Relaxed crystal structures

WO3 (P21/c), relaxed in r2SCAN:
{"group": "P2_1/n", "cell": {"a": 7.341, "b": 7.553, "c": 7.74, "beta": 90.69}, "sites": [["W", "4e", 0.252, 0.0255, 0.2832], ["W", "4e", 0.2476, 0.0301, 0.7807], ["O", "4e", -0.0005, 0.0336, 0.2193], ["O", "4e", 1, 0.4661, 0.2213], ["O", "4e", 0.282, 0.2595, 0.2795], ["O", "4e", 0.2124, 0.2594, 0.7352], ["O", "4e", 0.2818, 0.0356, 0.0055], ["O", "4e", 0.2818, 0.4893, 0.9951]]}

WO3 (P63cm), relaxed in r2SCAN:
{"group": "P6_3cm", "cell": {"a": 7.385, "c": 7.673}, "sites": [["W", "6c", 0.471, 0, 0.272], ["O", "6c", 0.5031, 0, 0.0024], ["O", "12d", 0.4254, 0.2167, 0.2495]]}

WO3 (P63/m), relaxed in r2SCAN:
{"group": "P6_3/m", "cell": {"a": 10.722, "c": 3.716}, "sites": [["W", "6h", 0.1116, 0.4661, 0.25], ["O", "6h", 0.0153, 0.2844, 0.25], ["O", "6h", 0.2125, 0.7104, 0.25], ["O", "6h", 0.5015, 0.4219, 0.25]]}

La2W3O12 (Pbcn), relaxed in r2SCAN:
{"group": "Pbcn", "cell": {"a": 14.738, "b": 10.486, "c": 10.581}, "sites": [["La", "8d", 0.3824, 0.2492, 0.4713], ["W", "4c", 0, 0.4759, 0.25], ["W", "8d", 0.3591, 0.3877, 0.1135], ["O", "8d", 0.137, 0.0547, 0.0856], ["O", "8d", 0.0609, 0.3783, 0.1422], ["O", "8d", 0.2673, 0.3196, 0.0278], ["O", "8d", 0.4225, 0.0741, 0.3339], ["O", "8d", 0.4624, 0.3175, 0.0633], ["O", "8d", 0.3444, 0.3588, 0.2776]]}

WO3 (Fd-3m), relaxed in r2SCAN:
{"group": "Fd-3m", "origin": 2, "cell": {"a": 10.247}, "sites": [["W", "16c", 0, 0, 0], ["O", "48f", 0.3071, 0.125, 0.125]]}

La2WO6 (I-42m), relaxed in r2SCAN:
{"group": "I-42m", "cell": {"a": 4.292, "c": 16.26}, "sites": [["La", "4e", 0, 0, 0.3199], ["W", "2a", 0, 0, 0], ["O", "4d", 0, 0.5, 0.25], ["O", "8i", 0.2325, 0.2325, 0.0663]]}

La2MoO6 (I-42m), relaxed in r2SCAN:
{"group": "I-42m", "cell": {"a": 4.289, "c": 16.208}, "sites": [["La", "4e", 0, 0, 0.3202], ["Mo", "2a", 0, 0, 0], ["O", "4d", 0, 0.5, 0.25], ["O", "8i", 0.231, 0.231, 0.0662]]}
